Relaxed crystal structures

RbNiCl3 (P63/mmc), relaxed in r2SCAN:
{"group": "P6_3/mmc", "cell": {"a": 6.984, "c": 5.897}, "sites": [["Ni", "2a", 0, 0, 0], ["Rb", "2d", "1/3", "2/3", 0.75], ["Cl", "6h", 0.157, 0.314, 0.25]]}

Ba3NiS5 (P63/m), relaxed in r2SCAN:
{"group": "P6_3/m", "cell": {"a": 9.466, "c": 5.866}, "sites": [["Ni", "2b", 0, 0, 0], ["Ba", "6h", 0.6464, 0.0135, 0.25], ["S", "6h", 0.2176, 0.9931, 0.25], ["S", "4f", "1/3", "2/3", 0.0702]]}

NiPCl7 (P63), relaxed in r2SCAN:
{"group": "P6_3", "cell": {"a": 9.486, "c": 6.068}, "sites": [["Ni", "2a", 0, 0, 0], ["P", "2b", "1/3", "2/3", 0.8654], ["Cl", "2b", "1/3", "2/3", 0.1887], ["Cl", "6c", 0.3074, 0.4589, 0.7657], ["Cl", "6c", 0.1268, 0.2283, 0.2503]]}

NiPI7 (P63), relaxed in r2SCAN:
{"group": "P6_3", "cell": {"a": 11.543, "c": 6.915}, "sites": [["Ni", "2a", 0, 0, 0], ["P", "2b", "1/3", "2/3", 0.8822], ["I", "2b", "1/3", "2/3", 0.2341], ["I", "6c", 0.2877, 0.4404, 0.7875], ["I", "6c", 0.0864, 0.2137, 0.2508]]}

NH4NiCl3 (P63), relaxed in r2SCAN:
{"group": "P6_3", "cell": {"a": 6.965, "c": 5.941}, "sites": [["Ni", "2a", 0, 0, 0], ["N", "2b", "1/3", "2/3", 0.7978], ["H", "2b", "1/3", "2/3", 0.97], ["H", "6c", 0.3298, 0.5245, 0.744], ["Cl", "6c", 0.1281, 0.3118, 0.2489]]}

Hg3Ni2Te2Cl6 (P-3m1), relaxed in PBE:
{"group": "P-3m1", "cell": {"a": 8.376, "c": 6.133}, "sites": [["Ni", "1a", 0, 0, 0], ["Ni", "1b", 0, 0, 0.5], ["Hg", "3e", 0.5, 0, 0], ["Te", "2d", "1/3", "2/3", 0.7893], ["Cl", "6i", 0.1284, 0.2568, 0.2525]]}

Hg3Ni2Te2Cl6 (P-3m1), relaxed in r2SCAN:
{"group": "P-3m1", "cell": {"a": 8.258, "c": 6.07}, "sites": [["Ni", "1a", 0, 0, 0], ["Ni", "1b", 0, 0, 0.5], ["Hg", "3e", 0.5, 0, 0], ["Te", "2d", "1/3", "2/3", 0.7841], ["Cl", "6i", 0.1304, 0.2608, 0.2534]]}

Hg3Ni2Te2F6 (P-3m1), relaxed in r2SCAN:
{"group": "P-3m1", "cell": {"a": 7.391, "c": 5.249}, "sites": [["Ni", "1a", 0, 0, 0], ["Ni", "1b", 0, 0, 0.5], ["Hg", "3e", 0.5, 0, 0], ["Te", "2d", "1/3", "2/3", 0.6928], ["F", "6i", 0.1195, 0.239, 0.2481]]}

Hg3Te2F2 (I213), relaxed in r2SCAN:
{"group": "I2_13", "cell": {"a": 8.972}, "sites": [["Hg", "12b", 0.3477, 0, 0.25], ["Te", "8a", 0.2906, 0.2906, 0.2906], ["F", "8a", -0.0073, -0.0073, -0.0073]]}

Ag3NiTeF3 (P6322), relaxed in PBE:
{"group": "P6_322", "cell": {"a": 7.976, "c": 5.416}, "sites": [["Ni", "2b", 0, 0, 0.25], ["Te", "2c", "1/3", "2/3", 0.25], ["Ag", "6g", 0.5772, 0, 0], ["F", "6g", 0.1909, 0, 0]]}

Hg3Ni2Se2F6 (P-3m1), relaxed in r2SCAN:
{"group": "P-3m1", "cell": {"a": 7.24, "c": 5.24}, "sites": [["Ni", "1a", 0, 0, 0], ["Ni", "1b", 0, 0, 0.5], ["Hg", "3e", 0.5, 0, 0], ["Se", "2d", "1/3", "2/3", 0.7367], ["F", "6i", 0.1218, 0.2436, 0.2479]]}

Ag3NiSeF3 (P63), relaxed in r2SCAN:
{"group": "P6_3", "cell": {"a": 7.39, "c": 5.38}, "sites": [["Ni", "2a", 0, 0, 0.25], ["Se", "2b", "1/3", "2/3", 0.0864], ["Ag", "6c", 0.568, 0.0589, 0.2331], ["F", "6c", 0.2341, 0.1071, 0.0003]]}
